Relaxed point defects in Cs2Na2Si11SnAs10P2 (P1)

Each is one defect in a periodic cell, named by the atoms that it adds and removes. Nearby atoms may have rearranged, and its site needn't be the most stable one. Unless it was free, the lattice is the bulk crystal's, which may come from another functional.

One Si vacancy (As30Cs6Na6P6Si32Sn3), relaxed in r2SCAN:
83
Lattice="-10.28 -7.3471 -0.3671 -7.5839 -14.5431 -10.9867 -13.3075 -21.7539 10.1784" pbc="T T T"
As -9.722 -16.386 -10.298
As -13.526 -18.191 -8.953
As -16.039 -21.584 -8.519
Sn -5.93 -10.822 -7.787
Cs -9.627 -14.646 -6.991
As -16.326 -23.226 -6.791
Na -13.499 -17.83 -5.991
Na -13.863 -22.023 -5.781
Cs -18.42 -25.525 -4.784
P -21.74 -30.941 -4.709
P -11.593 -19.952 -4.472
P -11.507 -16.369 -4.415
P -11.373 -12.746 -4.314
Cs -7.828 -10.674 -4.245
Si -22.374 -29.098 -3.582
Si -22.422 -32.709 -3.477
Si -12.113 -18.165 -3.214
Si -12.038 -14.566 -3.186
As -24.819 -36.299 -3.119
Si -11.97 -10.965 -3.072
As -14.511 -21.773 -2.892
As -14.519 -18.127 -2.851
As -14.551 -25.354 -2.82
As -4.17 -7.17 -2.442
Si -24.927 -38.098 -1.598
Si -24.815 -34.479 -1.635
As -18.334 -27.319 -1.582
As -18.406 -30.985 -1.47
Si -14.494 -19.982 -1.385
Si -21.768 -29.096 -1.303
As -18.38 -23.885 -1.349
Si -14.544 -23.526 -1.326
Si -14.468 -16.336 -1.313
Si -21.811 -32.684 -1.184
As -8.007 -12.804 -1.167
Si -21.866 -36.327 -1.133
Si -11.483 -18.192 -0.938
Si -11.415 -14.58 -0.903
Si -4.134 -5.397 -0.889
Si -11.374 -11.008 -0.787
As -8.044 -9.326 -0.768
Si -19.519 -29.118 -0.589
Si -19.6 -25.715 -0.405
Si -26.877 -38.142 -0.28
Si -19.642 -32.649 -0.274
As -22.933 -30.852 -0.2
Si -9.173 -14.628 -0.162
As -22.954 -34.477 -0.116
Si -16.487 -27.163 -0.004
Si -16.457 -23.586 0.028
Si -16.387 -20.016 -0.029
As -12.633 -19.963 0.115
Si -9.219 -11.229 0.109
Si -9.051 -7.41 0.148
As -12.547 -16.378 0.151
As -12.533 -12.808 0.214
Si -6.048 -9.095 0.474
Si -6.031 -5.425 0.488
As -26.915 -36.254 1.179
As -16.121 -25.363 1.477
As -16.504 -21.754 1.532
As -15.93 -18.264 1.481
Si -19.06 -28.731 1.688
As -20.039 -26.526 1.815
As -6.046 -7.254 1.979
Si -8.645 -14.302 2.106
As -9.609 -12.111 2.317
Sn -18.198 -25.302 3.287
Cs -12.775 -21.671 3.413
As -19.579 -30.075 3.471
Cs -12.571 -14.475 3.476
As -19.376 -22.908 3.619
Sn -7.652 -11.051 3.741
Na -15.233 -25.268 4.281
Na -14.971 -18.248 4.285
Na -17.246 -28.461 4.723
Na -17.088 -21.427 4.889
Cs -21.033 -25.537 5.933
P -14.253 -23.585 6.337
P -14.175 -19.985 6.367
Si -14.827 -21.784 7.533
As -17.412 -25.31 7.808
As -21.284 -27.317 9.276
